Relaxed structures from a DFT study of the reaction La-O + HF → La-F + H-O of one molecule with one La-O bond in amorphous La2O3

They can include metastable forms, forms that only their symmetry keeps from distorting, and reference structures, such as a clean host or a free molecule. Many lattices were held, and may come from another functional. Learned potentials proposed many of the starting structures, and made any amorphous part.

A cell of the film with the gas or its products, at a minimum along the reaction's path (1 F, 1 H, 42 La and 63 O atoms), relaxed in r2SCAN+rVV10:
107
Lattice="12.0258 0.2305 0.2286 0.2256 12.416 -0.3189 0.2432 -0.3298 12.134" pbc="T T T"
O 0.144 3.062 0.078
O 5.52 1.636 0.342
O 9.938 1.183 0.438
O 4.54 8.722 0.376
La 6.458 10.221 0.418
O 1.737 6.501 0.458
O 9.622 5.381 0.561
La 2.155 8.848 0.557
O 7.817 3.273 0.703
O 6.7 5.953 0.745
La 10.509 9.982 0.802
La 0.081 0.623 1.062
La 3.692 0.375 1.236
O 8.392 9.181 1.385
La 7.684 1.176 1.458
La 11.498 6.451 1.486
La 2.139 3.698 1.667
La 5.059 7.02 1.998
O 2.353 11.28 2.086
O 5.621 11.681 2.169
O 12.007 8.734 2.251
O 11.217 11.665 2.325
La 8.104 4.858 2.534
O 3.572 5.298 2.746
O 2.926 8.407 2.805
O 0.729 4.968 2.899
O 3.414 2.083 3.018
O 0.243 1.829 3.117
O 6.025 8.726 3.338
O 9.998 6.171 3.393
La 0.68 10.21 3.443
O 8.274 12.456 3.394
La 4.229 10.167 3.618
O 9.314 3.073 3.807
O 6.295 5.872 3.834
La 8.056 9.987 3.76
O 6.507 2.909 3.902
La 1.875 6.713 3.971
La 10.216 0.838 4.261
La 5.697 0.766 4.386
La 4.666 4.223 4.503
La 11.212 4.241 4.543
La 1.899 1.291 4.813
O 10.26 10.111 4.837
O 3.842 12.152 4.988
O 6.527 11.071 5.189
La 10.265 7.57 5.323
O 12.342 12.317 5.347
O 1.041 8.719 5.35
La 6.055 7.473 5.62
O 8.109 8.418 5.691
O 3.228 6.094 5.793
O 4.224 9.065 5.75
La 7.948 3.343 5.886
O 12.185 6.021 5.857
O 3.306 2.904 5.976
O 0.279 2.778 6.163
O 9.474 5.233 6.18
O 9.383 1.459 6.399
O 6.367 1.375 6.637
La 8.164 12.078 6.651
O 6.013 4.471 6.766
La 11.612 10.537 6.799
La 1.756 4.526 6.954
La 4.824 11.126 6.967
La 2.541 8.172 7.138
O 10.539 8.051 7.733
La 4.672 2.507 7.918
La 11.077 1.812 8.007
O 6.312 7.543 8.027
O 9.813 11.202 8.029
La 10.576 5.556 8.173
F 8.768 3.73 8.31
O 1.013 9.688 8.255
O 6.858 11.04 8.299
O 3.772 9.736 8.442
O 1.086 6.221 8.595
La 8.417 8.872 8.597
La 6.753 5.356 8.78
O 3.928 0.461 8.946
O 2.802 3.667 8.865
O 0.265 0.307 9.379
H 8.414 2.126 9.37
O 11.532 3.568 9.46
O 8.856 6.378 9.494
O 9.017 1.434 9.707
O 6.186 2.941 9.749
La 2.294 11.067 9.769
La 12.01 8.35 9.889
La 4.989 8.373 9.996
O 4.989 5.903 10.217
La 1.678 2.195 10.31
La 10.194 11.792 10.278
La 6.017 0.146 10.38
O 2.565 8.061 10.389
O 9.947 9.519 10.405
La 2.717 5.573 10.465
O 7.208 8.536 10.695
O 4.924 11.009 11.166
O 0.542 10.289 11.345
O 8.025 11.682 11.529
La 10.181 3.081 11.576
O 3.389 3.503 11.736
O 2.206 0.423 11.804
La 8.684 6.961 11.771
La 5.811 3.593 11.867
O 11.078 7.538 11.893

A cell of the film with the gas or its products, at a minimum along the reaction's path (1 F, 1 H, 42 La and 63 O atoms), relaxed in r2SCAN+rVV10:
107
Lattice="12.0258 0.2305 0.2286 0.2256 12.416 -0.3189 0.2432 -0.3298 12.134" pbc="T T T"
O 0.159 3.106 0.126
O 5.559 1.598 0.253
O 4.557 8.657 0.303
O 1.704 6.517 0.446
La 6.43 10.167 0.358
O 9.937 1.196 0.46
La 2.23 8.884 0.46
La 10.48 9.952 0.745
O 9.589 5.406 0.801
O 7.819 3.235 0.869
O 6.678 5.92 0.867
La 0.081 0.691 1.097
La 3.691 0.438 1.153
O 8.374 9.158 1.298
La 7.649 1.097 1.425
La 2.177 3.799 1.633
La 11.463 6.478 1.588
La 5.031 6.989 1.977
O 2.399 11.289 1.992
O 5.64 11.713 2.056
O 11.218 11.632 2.264
O 11.655 8.631 2.605
La 8.048 4.838 2.664
O 3.517 5.372 2.84
O 2.8 8.462 2.776
O 3.349 2.085 2.934
O 0.716 4.977 2.983
O 0.147 1.816 3.147
O 6.016 8.761 3.171
La 0.747 10.227 3.374
La 4.228 10.196 3.52
La 8.05 10.017 3.599
O 7.976 0.059 3.697
O 9.939 6.083 3.678
O 6.42 2.929 3.896
O 6.241 5.953 3.929
O 9.271 3.047 3.97
La 1.863 6.749 3.968
La 10.214 0.702 4.292
La 5.621 0.76 4.312
La 11.178 4.202 4.606
La 4.66 4.296 4.589
La 1.878 1.316 4.78
O 3.82 12.156 4.895
O 10.073 10.576 4.997
O 6.41 10.899 5.035
O 0.46 12.009 4.963
La 10.491 7.879 5.204
O 0.865 8.767 5.331
La 6.119 7.676 5.538
O 8.244 8.451 5.474
O 4.116 9.052 5.63
O 3.122 6.082 5.824
La 7.853 3.024 5.892
O 3.311 2.908 5.974
O 11.91 6.017 6.008
O 0.333 2.745 6.167
O 9.362 1.244 6.434
La 8.179 11.819 6.485
O 6.293 1.167 6.574
O 6.022 4.282 6.811
La 11.658 10.757 6.878
La 4.798 11.114 6.867
La 1.768 4.487 6.973
La 2.479 8.187 7.121
O 9.446 4.22 7.185
O 10.653 8.287 7.631
La 4.66 2.442 7.922
O 6.44 7.527 7.914
La 10.838 2.152 8.025
O 9.747 11.227 8.077
La 10.801 5.801 8.234
O 6.816 10.925 8.199
O 1.095 9.805 8.287
O 3.846 9.661 8.364
O 1.208 6.307 8.546
La 6.955 5.391 8.642
La 8.555 8.954 8.65
O 3.859 0.335 8.897
O 2.781 3.629 8.877
O 8.999 6.658 9.341
O 12.061 0.72 9.597
O 11.53 3.788 9.564
H 8.091 2.104 9.656
O 6.244 2.523 9.663
O 8.983 1.695 9.785
La 2.517 11.07 9.784
La 5.08 8.302 9.865
La 12.13 8.463 9.966
O 5.143 5.819 10.068
La 10.221 11.956 10.235
La 6.028 0.073 10.291
La 1.512 2.215 10.281
O 2.699 8.006 10.331
O 10.122 9.653 10.44
La 2.828 5.546 10.466
F 8.122 4.488 10.639
O 7.259 8.501 10.679
O 4.785 10.954 11.082
O 0.765 10.05 11.403
O 8.015 11.648 11.443
La 10.095 3.168 11.67
La 6.008 3.56 11.738
La 8.648 6.8 11.719
O 2.163 0.461 11.751
O 3.548 3.618 11.78
O 11.065 7.498 11.903

A cell of the film after the reaction (1 F, 1 H, 42 La and 63 O atoms), relaxed in r2SCAN+rVV10:
107
Lattice="12.0258 0.2305 0.2286 0.2256 12.416 -0.3189 0.2432 -0.3298 12.134" pbc="T T T"
O 0.162 3.108 0.126
O 5.558 1.602 0.254
O 4.561 8.652 0.299
O 1.705 6.517 0.441
La 6.428 10.17 0.354
O 9.938 1.197 0.464
La 2.236 8.881 0.456
La 10.479 9.954 0.745
O 9.591 5.407 0.799
O 7.82 3.238 0.867
O 6.679 5.922 0.867
La 0.083 0.689 1.097
La 3.692 0.442 1.156
O 8.372 9.159 1.296
La 7.648 1.102 1.428
La 2.179 3.8 1.63
La 11.465 6.481 1.584
La 5.032 6.989 1.979
O 2.398 11.296 1.997
O 5.637 11.71 2.059
O 11.22 11.632 2.265
O 11.648 8.629 2.609
La 8.047 4.838 2.662
O 3.515 5.373 2.84
O 2.798 8.463 2.774
O 3.349 2.09 2.941
O 0.718 4.979 2.979
O 0.148 1.816 3.146
O 6.014 8.758 3.176
La 0.751 10.225 3.371
La 4.228 10.195 3.524
La 8.048 10.017 3.598
O 7.976 0.061 3.697
O 9.939 6.08 3.673
O 6.416 2.925 3.888
O 6.238 5.947 3.928
O 9.271 3.047 3.966
La 1.863 6.749 3.969
La 10.214 0.699 4.293
La 5.619 0.758 4.313
La 11.182 4.199 4.592
La 4.653 4.289 4.586
La 1.875 1.312 4.782
O 3.819 12.154 4.899
O 10.065 10.58 5.001
O 6.412 10.901 5.037
O 0.459 12.003 4.96
La 10.489 7.877 5.196
O 0.869 8.763 5.33
La 6.121 7.668 5.538
O 8.245 8.442 5.464
O 4.118 9.048 5.632
O 3.114 6.078 5.823
La 7.848 3.024 5.885
O 3.304 2.905 5.976
O 11.899 6.01 6.006
O 0.319 2.744 6.166
O 9.359 1.252 6.432
La 8.181 11.823 6.485
O 6.291 1.171 6.572
O 6.016 4.28 6.805
La 11.659 10.749 6.878
La 4.801 11.111 6.87
La 1.76 4.482 6.975
La 2.481 8.183 7.124
O 9.398 4.233 7.222
O 10.655 8.294 7.628
La 4.659 2.443 7.922
O 6.451 7.519 7.912
La 10.825 2.158 8.032
O 9.751 11.233 8.076
La 10.799 5.806 8.233
O 6.819 10.929 8.201
O 1.101 9.808 8.289
O 3.856 9.654 8.368
O 1.21 6.31 8.542
La 6.978 5.379 8.63
La 8.559 8.959 8.651
O 3.86 0.333 8.899
O 2.779 3.628 8.876
O 9.008 6.666 9.347
O 12.049 0.731 9.603
O 11.533 3.795 9.56
H 8.086 2.105 9.659
O 6.247 2.522 9.661
O 8.978 1.697 9.791
La 2.531 11.063 9.79
La 5.09 8.283 9.86
La 12.133 8.465 9.968
O 5.152 5.807 10.063
La 10.22 11.962 10.237
La 6.029 0.076 10.292
La 1.51 2.211 10.28
O 2.702 8.004 10.328
O 10.127 9.657 10.439
La 2.833 5.542 10.462
F 8.126 4.491 10.639
O 7.263 8.507 10.676
O 4.784 10.96 11.088
O 0.77 10.049 11.408
O 8.015 11.65 11.445
La 10.096 3.169 11.672
La 6.01 3.565 11.734
La 8.649 6.803 11.72
O 2.166 0.46 11.752
O 3.551 3.62 11.779
O 11.066 7.503 11.904

A cell of the film with the gas or its products, at a minimum along the reaction's path (1 F, 1 H, 42 La and 63 O atoms), relaxed in r2SCAN+rVV10:
107
Lattice="12.0258 0.2305 0.2286 0.2256 12.416 -0.3189 0.2432 -0.3298 12.134" pbc="T T T"
O 5.535 1.551 0.118
O 0.129 3.147 0.096
O 4.439 8.68 0.213
La 6.376 10.235 0.244
O 9.948 1.103 0.414
La 2.173 8.905 0.413
O 1.686 6.503 0.461
La 10.465 10.016 0.615
O 7.778 3.155 0.786
O 9.531 5.314 0.845
O 6.652 5.855 0.82
La 3.67 0.421 1.022
La 0.073 0.696 1.053
La 7.649 0.91 1.273
O 8.428 10.839 1.26
La 11.484 6.268 1.461
La 2.173 3.77 1.693
La 5.027 7.041 1.896
O 2.457 11.224 1.908
F 9.259 8.295 2.027
O 5.643 11.882 1.988
O 11.344 11.566 2.243
O 6.208 9.004 2.509
La 8.032 4.776 2.699
H 10.845 8.419 2.742
O 11.826 8.449 2.711
O 2.805 8.476 2.739
O 3.385 2.03 2.819
O 3.54 5.396 2.836
O 0.695 4.985 3.003
O 0.191 1.837 3.086
La 4.33 10.221 3.386
La 8.119 10.152 3.424
La 0.839 10.283 3.405
O 7.907 0.186 3.936
O 9.865 6.078 3.864
O 6.252 6.246 3.944
La 1.842 6.765 3.922
O 9.267 3.018 3.99
O 6.424 3.107 3.956
La 10.233 0.712 4.218
La 5.577 0.906 4.229
La 1.922 1.388 4.712
La 11.135 4.231 4.697
La 4.746 4.541 4.713
O 3.844 12.16 4.765
O 10.231 10.543 4.866
O 6.342 10.654 4.934
O 0.544 12.071 4.908
O 0.788 8.779 5.372
La 10.445 7.825 5.459
O 4.071 9.062 5.528
La 6.231 7.931 5.642
O 3.08 6.106 5.832
La 7.903 2.881 5.935
O 3.399 2.956 5.895
O 8.316 8.727 5.908
O 0.441 2.739 6.1
O 11.916 6.016 6.097
La 8.175 11.644 6.327
O 9.457 1.053 6.403
O 6.253 1.024 6.583
O 6.085 4.228 6.81
La 11.7 10.928 6.816
La 4.747 11.152 6.771
O 9.639 4.059 6.998
La 1.744 4.497 6.973
La 2.459 8.188 7.055
La 4.63 2.427 7.851
O 6.398 7.477 7.934
La 10.949 2 7.983
O 10.375 7.856 7.952
O 9.723 11.052 7.99
O 6.766 10.835 8.088
O 0.981 9.699 8.188
O 3.773 9.691 8.276
La 10.707 5.54 8.397
O 1.112 6.21 8.619
La 8.442 9.038 8.667
O 3.798 0.368 8.797
O 2.837 3.647 8.844
La 6.74 5.269 8.763
O 0.274 0.226 9.105
O 11.706 3.655 9.505
O 6.127 2.951 9.646
La 2.332 11.11 9.621
O 9.452 1.657 9.761
La 4.995 8.354 9.849
O 8.858 5.464 9.946
La 12.06 8.383 9.892
La 6.031 0.136 10.116
O 4.994 5.923 10.118
La 10.237 11.96 10.138
La 1.593 2.245 10.277
O 2.627 8.005 10.279
La 2.739 5.553 10.453
O 10.021 9.556 10.464
O 7.278 8.344 10.713
O 4.902 10.97 10.987
O 7.966 11.766 11.034
O 0.688 10.101 11.307
La 10.024 3.087 11.535
O 2.096 0.412 11.666
O 3.431 3.503 11.772
La 5.873 3.493 11.834
La 8.672 6.737 11.826
O 11.103 7.409 11.876

A cell of the film after the reaction (1 F, 1 H, 42 La and 63 O atoms), relaxed in r2SCAN+rVV10:
107
Lattice="12.3345 0.0095 0.8775 -0.0024 11.913 -0.1963 0.8781 -0.1907 12.3965" pbc="T T T"
La 4.882 8.101 0.427
O 8.202 3.634 0.565
O 5.279 3.685 0.611
O 11.118 2.99 0.906
La 11.48 10.253 0.898
O 1.092 6.663 1.05
La 0.85 1.855 1.065
La 3.234 4.813 1.242
O 5.76 0.456 1.335
O 3.502 9.681 1.388
O 9.352 6.188 1.661
O 2.828 0.866 1.865
La 6.891 4.958 1.933
O 0.338 9.992 2.053
La 7.381 10.907 2.113
La 9.318 2.277 2.238
O 9.586 9.486 2.233
La 11.663 5.185 2.537
O 3.942 6.823 2.474
La 1.919 8.307 2.509
O 6.812 8.5 2.646
O 1.034 3.95 2.867
La 4.766 1.63 3.058
O 9.049 0.306 3.491
O 7.142 2.876 3.506
O 4.277 3.941 3.504
La 1.828 11.468 3.624
O 12.219 0.909 3.749
La 8.881 7.649 3.69
O 10.348 3.558 3.937
O 6.29 -0.019 4.19
O 7.16 5.896 4.206
La 10.781 10.932 4.168
O 10.838 6.414 4.331
La 5.352 7.673 4.32
O 1.366 7.215 4.545
La 2.448 5.166 4.578
O 3.449 9.48 4.574
O 3.512 0.712 4.92
O 9.687 9.215 5.179
La 5.909 4.075 5.256
La 7.97 1.178 5.428
La 12.062 2.631 5.383
O 0.753 0.792 5.627
La 9.284 4.85 5.586
La 4.992 10.991 5.741
O 4.477 5.912 5.76
O 1.377 3.614 5.875
O 12.702 9.92 5.987
O 6.239 9.01 6.119
La 11.364 7.807 6.228
La 2.182 8.711 6.324
O 9.886 0.092 6.38
O 9.036 6.943 6.533
O 7.873 3.241 6.613
La 2.453 1.827 6.846
O 4.639 2.893 6.895
La 8.355 9.927 6.941
F 1.954 6.178 6.953
O 10.77 3.779 7.09
O 6.847 0.021 7.221
O 3.77 10.199 7.673
La 11.758 11.353 7.817
O 0.893 9.714 7.974
La 4.214 4.968 8.064
O 11.442 6.713 8.245
H 2.475 6.894 8.289
O 10.283 9.479 8.327
O 2.244 3.782 8.52
La 9.326 2.696 8.697
La 12.483 4.684 8.684
O 1.2 0.757 8.781
La 8.741 6.836 8.804
O 3.202 7.262 8.829
La 5.349 8.551 8.779
O 6.176 6.234 8.943
O 7.593 9.003 9.025
La 5.778 1.281 9.059
La 2.355 10.729 9.553
O 10.079 0.503 9.664
O 4.708 3.449 9.819
O 8.908 4.739 9.799
O 7.37 2.541 10.004
La 11.85 8.195 10.085
O 11.265 3.188 10.154
O 3.903 0.574 10.419
La 2.631 2.57 10.357
La 8.777 10.554 10.451
O 6.74 -0.053 10.77
La 6.541 4.752 10.79
O 9.94 7.054 10.844
O 4.568 9.239 10.816
O 1.265 8.874 10.902
O 12.716 5.962 10.978
La 2.339 6.786 11.149
La 11.577 1.202 11.353
O 10.7 9.658 11.608
O 1.045 0.104 11.726
La 10.507 4.861 11.657
O 4.581 6.063 11.812
La 7.664 1.683 12.18
La 4.933 11.181 12.168
O 2.502 3.648 12.345
O 7.606 9.51 12.365
O 7.523 6.249 12.525
O 9.648 0.482 12.806
La 9.302 7.943 12.822

A cell of the film after the gas was taken out (42 La and 63 O atoms), relaxed in r2SCAN+rVV10:
105
Lattice="12.3345 0.0095 0.8775 -0.0024 11.913 -0.1963 0.8781 -0.1907 12.3965" pbc="T T T"
La 4.859 8.075 0.449
O 5.221 3.68 0.584
O 8.114 3.665 0.633
O 11.047 3.029 0.866
La 11.445 10.209 0.876
O 1.159 6.66 0.961
La 0.833 1.782 1.097
La 3.164 4.83 1.138
O 5.741 0.454 1.38
O 3.542 9.659 1.51
O 9.461 6.235 1.589
O 2.81 0.826 1.896
La 6.735 4.924 1.984
O 0.322 9.96 2.001
La 7.33 10.859 2.147
La 9.284 2.288 2.238
O 9.527 9.472 2.179
La 11.693 5.182 2.437
O 3.937 6.777 2.451
La 1.903 8.288 2.515
O 6.774 8.467 2.643
O 1.074 3.917 2.827
La 4.735 1.603 3.111
O 9.001 0.3 3.473
O 4.398 3.964 3.469
O 7.146 2.881 3.564
La 8.897 7.614 3.587
La 1.785 11.414 3.724
O 12.222 0.876 3.826
O 10.408 3.546 3.897
La 10.737 10.89 4.149
O 6.245 -0.051 4.227
O 7.169 5.916 4.268
O 10.881 6.424 4.267
La 5.313 7.71 4.344
La 2.509 5.136 4.417
O 1.48 7.188 4.595
O 3.437 9.407 4.742
O 3.482 0.706 4.963
O 9.583 9.149 5.144
La 5.923 4.087 5.327
La 7.936 1.154 5.432
La 12.109 2.675 5.385
La 9.327 4.837 5.537
O 0.758 0.854 5.69
O 4.341 5.933 5.794
O 12.498 10.003 5.843
La 4.938 10.96 5.807
O 1.437 3.74 5.884
La 11.438 7.831 6.171
O 6.239 8.985 6.151
O 9.836 0.027 6.367
O 7.918 3.248 6.605
La 2.26 8.422 6.617
O 9.334 6.771 6.747
La 2.478 1.905 6.859
O 4.661 2.888 6.886
La 8.346 9.927 6.946
O 10.828 3.834 7.096
O 6.84 0.011 7.253
O 3.86 10.273 7.835
La 11.739 11.345 7.76
O 0.937 9.834 7.949
La 4.234 5.087 8.103
O 12.554 6.99 8.074
O 10.347 9.371 8.258
O 2.249 3.926 8.521
O 3.229 7.228 8.574
La 9.333 2.725 8.682
La 12.541 4.754 8.719
O 1.298 0.905 8.858
La 8.559 6.842 8.858
La 5.279 8.597 8.874
O 6.202 6.25 8.966
La 5.75 1.234 9.1
O 7.579 9.049 9.059
O 10.103 0.491 9.624
La 2.329 10.819 9.585
O 4.714 3.431 9.811
O 8.857 4.722 9.821
O 7.381 2.478 10
La 11.871 8.243 10.012
O 11.257 3.233 10.136
La 2.625 2.605 10.341
La 8.757 10.599 10.472
O 3.881 0.6 10.561
O 9.966 7.04 10.724
O 6.689 -0.084 10.825
La 6.538 4.694 10.805
O 1.238 8.911 10.816
La 2.384 6.876 10.95
O 4.456 9.164 10.935
O 12.669 5.973 10.991
La 11.566 1.235 11.341
O 10.656 9.653 11.581
La 10.483 4.853 11.679
O 4.572 6.034 11.728
O 0.962 0.088 11.757
La 7.626 1.677 12.205
La 4.898 11.165 12.249
O 2.427 3.569 12.369
O 7.582 9.487 12.373
O 7.515 6.228 12.526
O 9.628 0.519 12.744
La 9.289 7.92 12.737

A cell of the film after the reaction (1 F, 1 H, 42 La and 63 O atoms), relaxed in r2SCAN+rVV10:
107
Lattice="12.3345 0.0095 0.8775 -0.0024 11.913 -0.1963 0.8781 -0.1907 12.3965" pbc="T T T"
La 4.772 7.911 0.469
O 8.389 3.52 0.615
O 0.364 7.45 0.646
O 5.388 3.655 0.676
La 11.514 9.607 0.722
La 0.855 0.862 0.835
La 3.121 4.378 1.02
O 5.752 0.458 1.499
O 9.332 6.196 1.534
O 0.504 10.536 1.641
O 3.513 9.475 1.768
La 7.092 4.87 1.977
O 2.861 0.755 2.146
La 9.72 2.083 2.117
O 2.954 6.457 2.178
O 9.608 9.495 2.162
La 7.373 10.867 2.221
La 11.743 5.269 2.332
La 1.552 8.431 2.401
H 3.885 6.467 2.506
F 5.366 6.51 2.611
O 1.095 4.14 2.689
O 6.923 8.731 3.023
La 4.842 1.685 3.253
O 8.963 0.337 3.447
O 11.656 1.116 3.374
O 4.208 3.977 3.506
La 8.999 7.678 3.534
O 7.05 2.977 3.631
O 10.386 3.691 3.706
La 2.196 11.258 3.856
La 10.79 10.938 4.026
O 10.984 6.513 4.249
O 6.34 0.047 4.393
La 2.431 5.238 4.411
O 1.551 7.396 4.499
O 7.422 6.072 4.612
La 5.549 7.96 4.664
O 3.675 9.611 5.025
La 12.167 2.621 5.097
O 3.641 0.765 5.157
O 9.597 9.103 5.229
La 5.904 4.303 5.309
O 0.866 0.824 5.445
La 8.03 1.33 5.38
La 9.463 4.826 5.537
O 12.564 10.027 5.47
O 1.289 3.761 5.779
O 4.262 6.184 5.83
La 5.139 11.195 6.09
La 11.564 7.867 6.16
O 9.951 0.025 6.251
O 6.33 9.131 6.515
O 7.828 3.459 6.563
La 2.455 8.234 6.614
La 2.438 2.03 6.824
O 4.517 3.193 6.837
O 10.756 3.312 6.88
La 8.541 10.158 7.044
O 0.6 6.893 7.089
O 10.245 6.168 7.261
O 7.059 0.335 7.396
La 11.885 11.36 7.569
O 1.103 9.855 7.705
O 10.584 9.294 7.975
La 4.15 5.107 8.174
O 4.35 10.924 8.336
La 12.27 4.699 8.433
O 2.082 3.972 8.49
La 9.152 2.543 8.592
O 3.436 7.355 8.628
La 8.547 6.729 8.73
O 1.3 0.905 8.794
O 6.199 6.239 8.998
La 5.417 8.682 9.023
O 7.764 9.034 9.118
O 10.004 0.253 9.429
La 5.511 1.141 9.395
La 2.303 10.79 9.563
O 8.768 4.629 9.728
La 11.861 8.152 9.782
O 11.134 3.065 10.007
O 4.471 3.37 9.992
O 7.277 2.396 10.101
La 2.194 2.8 10.425
O 1.287 8.704 10.406
O 9.886 6.976 10.557
La 8.691 10.595 10.612
La 6.494 4.651 10.806
O 12.494 5.892 10.789
La 2.267 6.638 10.906
O 6.537 -0.139 11
O 3.479 0.657 11.234
La 11.51 0.955 11.155
O 4.605 9.069 11.156
La 10.44 4.789 11.446
O 10.618 9.483 11.451
O 4.585 5.899 11.828
O 2.083 4.438 12.102
O 13.056 11.437 12.156
La 7.661 1.663 12.31
O 7.556 6.166 12.444
O 7.52 9.385 12.5
La 4.938 11.063 12.469
O 9.6 0.374 12.635
La 9.246 7.828 12.607
O 12.392 2.264 12.979

A cell of the film after the gas was taken out (42 La and 63 O atoms), relaxed in r2SCAN+rVV10:
105
Lattice="12.3345 0.0095 0.8775 -0.0024 11.913 -0.1963 0.8781 -0.1907 12.3965" pbc="T T T"
La 4.836 7.972 0.573
O 8.385 3.526 0.651
O 5.359 3.659 0.671
O 0.526 7.431 0.709
La 11.551 9.56 0.816
La 0.85 0.866 0.874
La 3.211 4.659 1.164
O 5.785 0.465 1.464
O 9.336 6.21 1.565
O 0.536 10.507 1.726
O 3.6 9.623 1.784
La 7.049 4.855 1.992
O 2.856 0.779 2.156
La 9.707 2.095 2.155
O 9.533 9.415 2.152
La 7.344 10.828 2.17
La 11.74 5.319 2.336
O 3.619 6.687 2.418
La 1.786 8.353 2.449
O 6.721 8.421 2.622
O 1.151 4.291 2.753
La 4.831 1.639 3.223
O 8.953 0.286 3.413
O 11.703 1.156 3.464
O 4.347 3.966 3.542
La 8.876 7.654 3.615
O 7.126 2.91 3.66
O 10.449 3.709 3.702
La 2.089 11.292 3.845
La 10.797 10.959 4.033
O 10.928 6.552 4.178
O 6.3 -0.051 4.313
O 7.169 5.952 4.266
La 2.536 5.247 4.443
La 5.302 7.83 4.378
O 1.504 7.327 4.527
O 3.504 9.525 4.967
O 3.623 0.724 5.138
La 12.218 2.728 5.143
O 9.591 9.225 5.107
La 5.926 4.199 5.345
La 7.983 1.233 5.369
O 0.824 0.868 5.492
La 9.378 4.808 5.456
O 12.514 10.028 5.576
O 1.431 3.747 5.841
O 4.317 6.108 5.853
La 5.08 11.053 5.998
La 11.451 7.879 6.112
O 6.355 9.058 6.071
O 9.916 0.058 6.276
O 7.9 3.347 6.579
La 2.313 8.249 6.625
O 9.42 6.703 6.7
La 2.479 1.958 6.869
O 4.583 3.07 6.918
O 10.839 3.654 6.918
La 8.453 10.047 6.947
O 6.967 0.209 7.341
La 11.806 11.352 7.593
O 1.055 9.85 7.762
O 12.65 6.894 7.96
O 10.499 9.325 8.025
La 4.203 5.079 8.166
O 4.31 10.817 8.279
La 9.227 2.603 8.599
O 2.172 3.955 8.579
La 12.449 4.648 8.595
O 3.349 7.307 8.59
La 8.479 6.781 8.751
O 1.335 0.92 8.876
O 6.161 6.249 9.043
O 7.64 9.056 9.032
La 5.314 8.665 9.09
La 5.608 1.135 9.261
O 10.046 0.323 9.464
La 2.293 10.794 9.61
O 8.792 4.653 9.72
La 11.832 8.19 9.853
O 7.331 2.397 10.035
O 11.166 3.104 10.046
O 4.571 3.372 9.988
La 2.344 2.781 10.538
O 1.286 8.7 10.473
La 8.718 10.581 10.545
O 9.882 6.999 10.586
La 6.496 4.649 10.835
O 12.506 5.891 10.833
O 6.56 -0.117 10.931
La 2.311 6.637 10.924
La 11.544 0.972 11.206
O 4.544 9.09 11.165
O 3.456 0.629 11.25
La 10.422 4.826 11.48
O 10.62 9.504 11.497
O 4.597 5.997 11.857
O 2.174 4.448 12.155
O 13.042 11.402 12.234
La 7.678 1.662 12.268
O 7.543 9.457 12.404
La 4.948 11.101 12.426
O 7.527 6.144 12.512
O 9.592 0.39 12.641
La 9.237 7.848 12.669
O 12.412 2.256 13.04
